Relaxed surfaces of NiCrO4 (Cmcm)

Miller indices refer to the conventional cell with roughly a = 5.5 Å, b = 8.2 Å, c = 6.2 Å. A slab's termination, or an adsorbate's site, needn't be the most stable one. Unless it was free, the lattice is the bulk crystal's, which may come from another functional.

A (011) slab (16 Cr, 16 Ni and 64 O atoms), relaxed in r2SCAN+U with the first 32 atoms held:
96
Lattice="-10.9321 0 0 -5.4661 -10.274 0 0 0 23.8988" pbc="T T F"
O -13.674 -8.691 5.738
O -8.205 -8.692 5.738
O -8.186 -3.452 5.987
O -2.729 -3.452 5.987
O -9.539 -1.072 5.995
O -6.866 -1.053 5.988
O -4.073 -1.067 5.994
O -1.399 -1.058 5.989
Cr -8.195 -1.859 6.506
Cr -2.732 -1.859 6.507
Ni -10.933 -0.163 7.029
Ni -5.467 -0.162 7.027
Ni -8.201 -4.952 7.121
Ni -2.738 -4.953 7.121
Cr -13.669 -8.437 7.277
Cr -8.202 -8.437 7.277
O -13.67 -6.817 7.563
O -8.201 -6.816 7.562
O -15.075 -9.141 7.939
O -12.257 -9.139 7.931
O -9.609 -9.139 7.937
O -6.791 -9.139 7.933
O -8.195 -1.842 8.132
O -2.732 -1.842 8.132
O -10.935 -6.632 8.369
O -5.468 -6.633 8.375
O -12.32 -4.323 8.411
O -9.554 -4.32 8.406
O -6.853 -4.325 8.415
O -4.088 -4.322 8.411
O -10.935 -1.541 8.47
O -5.469 -1.539 8.469
Cr -10.935 -5.13 8.936
Cr -5.469 -5.131 8.94
Ni -10.935 -8.419 9.335
Ni -5.469 -8.42 9.337
Ni -8.202 -3.2 9.539
Ni -2.736 -3.2 9.539
Cr -10.935 -1.412 10.071
Cr -5.469 -1.411 10.07
O -10.935 -10.122 10.44
O -5.469 -10.123 10.441
O -10.933 -5.147 10.54
O -5.467 -5.146 10.545
O -12.284 -7.683 10.711
O -9.587 -7.683 10.713
O -6.818 -7.683 10.713
O -4.121 -7.684 10.714
O -9.549 -2.16 10.686
O -6.852 -2.159 10.687
O -4.084 -2.159 10.686
O -1.386 -2.161 10.688
O -8.203 -4.697 10.856
O -2.736 -4.697 10.856
O -13.668 -9.995 10.959
O -8.202 -9.995 10.958
Cr -13.668 -8.432 11.329
Cr -8.202 -8.432 11.329
Ni -10.935 -6.642 11.859
Ni -5.469 -6.643 11.861
Ni -8.201 -1.423 12.064
Ni -2.736 -1.424 12.063
Cr -8.202 -4.713 12.461
Cr -2.736 -4.713 12.461
O -13.668 -8.303 12.93
O -8.203 -8.303 12.929
O -12.284 -5.52 12.987
O -9.585 -5.52 12.988
O -6.819 -5.52 12.988
O -4.118 -5.52 12.989
O -8.202 -3.211 13.027
O -2.735 -3.211 13.027
O -10.936 -8.001 13.266
O -5.471 -8.001 13.267
O -9.527 -0.704 13.463
O -6.879 -0.703 13.466
O -4.061 -0.704 13.462
O -1.413 -0.704 13.465
O -10.935 -3.026 13.836
O -5.469 -3.027 13.835
Cr -10.935 -1.407 14.122
Cr -5.469 -1.407 14.121
Ni -10.935 -4.89 14.278
Ni -5.469 -4.891 14.278
Ni -13.668 -9.68 14.372
Ni -8.202 -9.681 14.371
Cr -10.936 -7.985 14.892
Cr -5.47 -7.984 14.892
O -15.066 -8.782 15.406
O -12.273 -8.779 15.408
O -9.6 -8.783 15.406
O -6.807 -8.78 15.408
O -10.935 -6.392 15.412
O -5.47 -6.392 15.413
O -10.934 -1.152 15.661
O -5.467 -1.154 15.66
